Relaxed surfaces of NiTi6N7 (C2/m)

Miller indices refer to the conventional cell with roughly a = 9.4 Å, b = 4.2 Å, c = 6.7 Å, beta = 98.1°. A slab's termination, or an adsorbate's site, needn't be the most stable one. Unless it was free, the lattice is the bulk crystal's, which may come from another functional.

A (010) slab (70 N, 10 Ni and 60 Ti atoms), relaxed in r2SCAN with the first 28 atoms held:
140
Lattice="6.6783 0 0 -2.6993 18.7287 0 0 0 23.131" pbc="T T F"
Ni 0 0 11.565
N 4.662 0.674 11.566
Ti 2.63 1.373 11.565
N 0.662 2.023 11.565
Ti 5.364 2.705 11.565
N 3.327 3.333 11.566
Ti 1.341 4.067 11.566
N -0.675 4.682 11.565
Ti 3.987 5.298 11.565
N 2.001 6.031 11.565
Ti -0.035 6.659 11.566
N 4.667 7.341 11.566
Ti 2.699 7.992 11.566
N 0.666 8.69 11.565
Ni -1.35 9.364 11.565
N 3.312 10.038 11.566
Ti 1.28 10.737 11.565
N -0.688 11.387 11.565
Ti 4.014 12.069 11.565
N 1.977 12.698 11.566
Ti -0.008 13.431 11.566
N -2.025 14.046 11.565
Ti 2.637 14.662 11.565
N 0.652 15.395 11.565
Ti -1.385 16.024 11.566
N 3.317 16.706 11.566
Ti 1.349 17.356 11.566
N -0.684 18.055 11.565
N 5.981 4.674 7.17
N 4.632 14.038 7.17
N 4.609 0.69 7.344
N 3.314 3.337 7.319
N 2.004 6.014 7.338
N 4.646 7.297 7.347
N 0.71 8.674 7.335
N 3.259 10.055 7.344
N 1.964 12.701 7.319
N 0.654 15.378 7.338
N 3.296 16.661 7.347
N -0.639 18.039 7.335
Ti 2.651 1.355 7.449
N 0.664 2.062 7.357
Ni -1.336 9.361 7.402
Ti 1.302 10.72 7.449
N -0.685 11.426 7.357
Ni -2.686 18.725 7.402
Ti 5.359 2.7 7.47
Ti 1.298 4.04 7.486
Ti 4.021 5.295 7.498
Ti -0.07 6.672 7.456
Ti 2.673 8.004 7.453
Ti 4.01 12.064 7.47
Ti -0.051 13.405 7.486
Ti 2.671 14.659 7.498
Ti -1.42 16.036 7.456
Ti 1.324 17.368 7.453
Ti 4.712 0.598 9.447
N 2.662 1.335 9.44
N 5.306 2.605 9.434
N 1.396 3.957 9.435
N 3.918 5.356 9.447
N -0.024 6.789 9.417
N 2.644 8.012 9.446
Ti 3.363 9.962 9.447
N 1.313 10.7 9.44
N 3.956 11.969 9.434
N 0.047 13.322 9.435
N 2.568 14.72 9.447
N -1.373 16.153 9.417
N 1.295 17.376 9.446
Ti 0.594 1.948 9.455
Ti 3.38 3.301 9.466
Ti 1.952 6.057 9.461
Ti 4.7 7.411 9.454
Ti 0.604 8.762 9.455
N 5.321 9.361 9.493
Ti -0.756 11.312 9.455
Ti 2.03 12.665 9.466
Ti 0.602 15.422 9.461
Ti 3.351 16.776 9.454
Ti -0.746 18.126 9.455
N 3.971 18.726 9.493
Ni -0.292 4.891 9.562
Ni -1.641 14.255 9.562
N 0.007 0.003 13.638
Ni 5.62 4.473 13.569
N -1.342 9.367 13.638
Ni 4.27 13.838 13.569
Ti 4.724 0.603 13.676
N 2.684 1.353 13.685
Ti 0.628 1.953 13.677
N 5.352 2.575 13.714
Ti 3.377 3.307 13.67
N 1.41 4.009 13.684
N 3.932 5.407 13.696
Ti 1.948 6.063 13.665
N 0.022 6.76 13.697
Ti 4.735 7.417 13.676
N 2.666 8.029 13.691
Ti 0.616 8.767 13.684
Ti 3.375 9.967 13.676
N 1.334 10.717 13.685
Ti -0.722 11.317 13.677
N 4.002 11.94 13.714
Ti 2.027 12.671 13.67
N 0.061 13.373 13.684
N 2.582 14.771 13.696
Ti 0.599 15.428 13.665
N -1.327 16.124 13.697
Ti 3.385 16.781 13.676
N 1.316 17.393 13.691
Ti -0.734 18.131 13.684
Ti 1.307 4.07 15.632
Ti 4.03 5.324 15.645
Ti -0.043 13.434 15.632
Ti 2.68 14.688 15.645
Ni 6.664 0.003 15.729
Ti 2.655 1.361 15.678
Ti 5.398 2.693 15.674
Ti -0.031 6.665 15.661
Ti 2.677 8.009 15.682
Ni 5.315 9.368 15.729
Ti 1.305 10.725 15.678
Ti 4.049 12.057 15.674
Ti -1.381 16.029 15.661
Ti 1.327 17.373 15.681
N 4.618 0.69 15.796
N 0.683 2.068 15.784
N 3.325 3.351 15.793
N 2.014 6.027 15.812
N 4.664 7.303 15.774
N 0.719 8.674 15.787
N 3.268 10.054 15.796
N -0.667 11.432 15.784
N 1.975 12.715 15.793
N 0.665 15.392 15.812
N 3.314 16.667 15.774
N -0.63 18.038 15.787
N -0.653 4.691 15.961
N -2.003 14.055 15.961

A (10-1) slab (56 N, 8 Ni and 48 Ti atoms), relaxed in r2SCAN with the first 40 atoms held:
112
Lattice="8.4301 0 0 4.2144 10.7743 0 0 0 25.8869" pbc="T T F"
Ti 4.214 9.879 11.097
N 6.322 9.93 11.069
Ti 8.429 9.879 11.097
N 10.537 9.93 11.069
N 4.214 7.846 11.495
Ti 6.322 7.848 11.548
N 8.429 7.846 11.495
Ti 10.537 7.848 11.548
Ti 4.214 5.797 11.859
N 6.322 5.799 11.911
Ti 8.429 5.797 11.859
N 10.537 5.799 11.911
N 4.214 3.714 12.338
N 8.429 3.714 12.338
Ti 2.107 3.765 12.309
Ti 6.322 3.765 12.309
Ti 4.215 1.602 12.732
Ti 8.43 1.602 12.732
N 2.107 1.653 12.729
N 6.322 1.653 12.729
N 4.214 10.342 13.154
Ni 6.322 10.342 13.154
N 8.429 10.342 13.154
Ni 10.537 10.342 13.154
Ti 4.214 8.307 13.576
N 6.322 8.256 13.58
Ti 8.429 8.307 13.576
N 10.537 8.256 13.58
Ti 6.321 6.144 14
Ti 10.537 6.144 14
N 4.214 6.194 13.971
N 8.43 6.194 13.971
N 2.107 4.11 14.398
Ti 4.215 4.112 14.45
N 6.322 4.11 14.398
Ti 8.43 4.112 14.45
Ti 2.107 2.061 14.761
N 4.215 2.063 14.813
Ti 6.322 2.061 14.761
N 8.43 2.063 14.813
N 4.215 6.789 7.399
N 8.43 6.789 7.399
Ni 6.322 6.703 7.592
Ni 10.537 6.703 7.592
N 2.107 4.74 7.755
N 6.322 4.74 7.755
Ti 4.215 4.924 7.869
Ti 8.43 4.924 7.869
N 4.215 2.792 8.121
N 8.43 2.792 8.121
Ti 2.107 2.853 8.355
Ti 6.322 2.853 8.355
N 2.107 0.804 8.57
N 6.322 0.804 8.57
Ti 4.215 0.828 8.747
Ti 8.43 0.828 8.747
N 4.214 9.56 8.986
N 8.429 9.56 8.986
Ti 4.214 7.551 9.12
Ti 8.429 7.551 9.12
Ti 6.322 9.587 9.082
Ti 10.537 9.587 9.082
N 6.322 7.511 9.412
N 10.537 7.511 9.412
N 4.215 5.397 9.789
Ti 6.322 5.392 9.839
N 8.43 5.397 9.789
Ti 10.537 5.392 9.839
Ni 4.214 3.307 10.199
Ni 8.429 3.307 10.199
N 2.107 3.297 10.256
N 6.322 3.297 10.256
Ti 2.107 1.229 10.727
N 4.215 1.206 10.676
Ti 6.322 1.229 10.727
N 8.43 1.206 10.676
Ti 4.215 0.022 15.172
Ti 8.43 0.022 15.172
N 6.321 10.751 15.248
N 10.536 10.751 15.248
N 4.214 8.723 15.628
Ti 6.322 8.668 15.551
N 8.429 8.723 15.628
Ti 10.537 8.668 15.551
Ni 4.214 6.613 16.058
N 6.322 6.615 16.055
Ni 8.43 6.613 16.058
N 10.537 6.615 16.055
Ti 2.107 4.425 16.589
Ti 6.322 4.425 16.589
N 4.214 4.463 16.596
N 8.429 4.463 16.596
Ti 4.215 2.31 16.793
Ti 8.43 2.31 16.793
N 2.107 2.391 16.915
N 6.322 2.391 16.915
Ti 2.107 0.347 17.204
Ti 6.322 0.347 17.204
N 4.215 0.368 17.333
N 8.43 0.368 17.333
Ti 4.214 9.092 17.53
Ti 8.429 9.092 17.53
N 6.322 9.13 17.714
N 10.537 9.13 17.714
Ti 6.322 7.074 17.924
Ti 10.537 7.074 17.924
N 4.214 7.124 18.194
N 8.429 7.124 18.194
Ti 4.214 5.226 18.382
Ti 8.429 5.226 18.382
N 2.107 5.13 18.549
N 6.322 5.13 18.549
